Relaxed structures: R32 Ni3Se2(10-11) on Pm-3m BaMoO3(100)

1 cell of Ni3Se2(10-11) on 1 of BaMoO3(100), with [01-1-1] along [010]; the film is strained by −3.3% and −4.4% in the plane and +4.0% along its normal. The learned potential PET-MAD placed the film on the substrate, for up to three pairs of terminations. DFT then relaxed up to 6 Å on each side of the interface, with the rest of the substrate held and the rest of the film rigid, and the same atoms of each slab alone.

The interface (3 Ba, 3 Mo, 9 Ni, 9 O and 6 Se atoms), relaxed in r2SCAN+rVV10:
30
Lattice="4.0299 0 0 0 4.0299 0 0 0 38.4" pbc="T T F"
O 2.015 2.011 7.206
Ba 0.002 4.027 7.287
O 0.001 2.013 9.199
Mo 2.015 2.013 9.216
O 2.018 4.027 9.198
O 2.017 2.016 11.251
Ba 4.027 4.026 11.254
O 0.001 2.012 13.238
O 2.016 4.027 13.238
Mo 2.017 2.013 13.26
O 2.015 2.007 15.216
Ba 0.003 4.017 15.405
O 0.005 1.996 17.241
O 2.014 4.019 17.225
Mo 2.021 1.994 17.276
Se 2.022 2.187 19.843
Ni 2.999 0.167 20.314
Ni 0.08 2.176 21.17
Ni 2.104 1.243 22.331
Se 0.111 0.123 22.368
Se 2.008 2.264 24.417
Ni 3.105 0.247 24.504
Ni 0.033 2.243 25.578
Se 0.053 0.181 26.724
Ni 2.06 1.276 26.658
Ni 3.089 0.275 28.82
Se 1.92 2.315 28.774
Ni 3.953 2.295 29.962
Ni 1.899 1.173 30.808
Se 3.916 0.229 31.223

The strained slab of R32 Ni3Se2(10-11) alone (9 Ni and 6 Se atoms), relaxed in r2SCAN+rVV10:
15
Lattice="4.0299 0 0 0 4.0299 0 0 0 25.6" pbc="T T F"
Se 2.113 2.074 7.199
Ni 3.088 0.063 7.545
Ni 0.139 2.111 8.428
Ni 2.154 1.222 9.537
Se 0.16 0.076 9.61
Ni 3.135 0.225 11.715
Se 2.041 2.237 11.653
Ni 0.065 2.226 12.8
Se 0.084 0.164 13.947
Ni 2.092 1.259 13.881
Ni 3.121 0.258 16.043
Se 1.952 2.298 15.996
Ni 3.985 2.278 17.184
Ni 1.931 1.156 18.031
Se 3.948 0.212 18.446

The interface (3 Ba, 3 Mo, 9 Ni, 9 O and 6 Se atoms), relaxed in r2SCAN+rVV10:
30
Lattice="4.0299 0 0 0 4.0299 0 0 0 38.4" pbc="T T F"
O 0.001 2.014 7.1
O 2.017 4.027 7.098
Mo 2.016 2.017 7.185
O 2.017 2.012 9.117
Ba 4.028 4.029 9.053
O 0.001 2.014 11.135
Mo 2.015 2.015 11.147
O 2.018 4.029 11.134
O 2.021 2.013 13.119
Ba 0.005 4.028 13.181
O 0.009 2.011 15.166
Mo 2.025 2.011 15.195
O 2.026 4.026 15.161
O 2.012 2.009 17.096
Ba 0.037 4.023 17.366
Se 2.13 0.047 20.05
Ni 3.096 2.059 20.469
Ni 0.175 0.079 21.333
Se 0.2 2.062 22.53
Ni 2.191 3.203 22.482
Se 2.097 0.204 24.568
Ni 3.192 2.219 24.652
Ni 0.124 0.189 25.725
Ni 2.152 3.252 26.806
Se 0.144 2.157 26.871
Se 2.012 0.261 28.921
Ni 3.18 2.251 28.968
Ni 0.015 0.241 30.109
Ni 1.991 3.149 30.956
Se 4.008 2.205 31.37
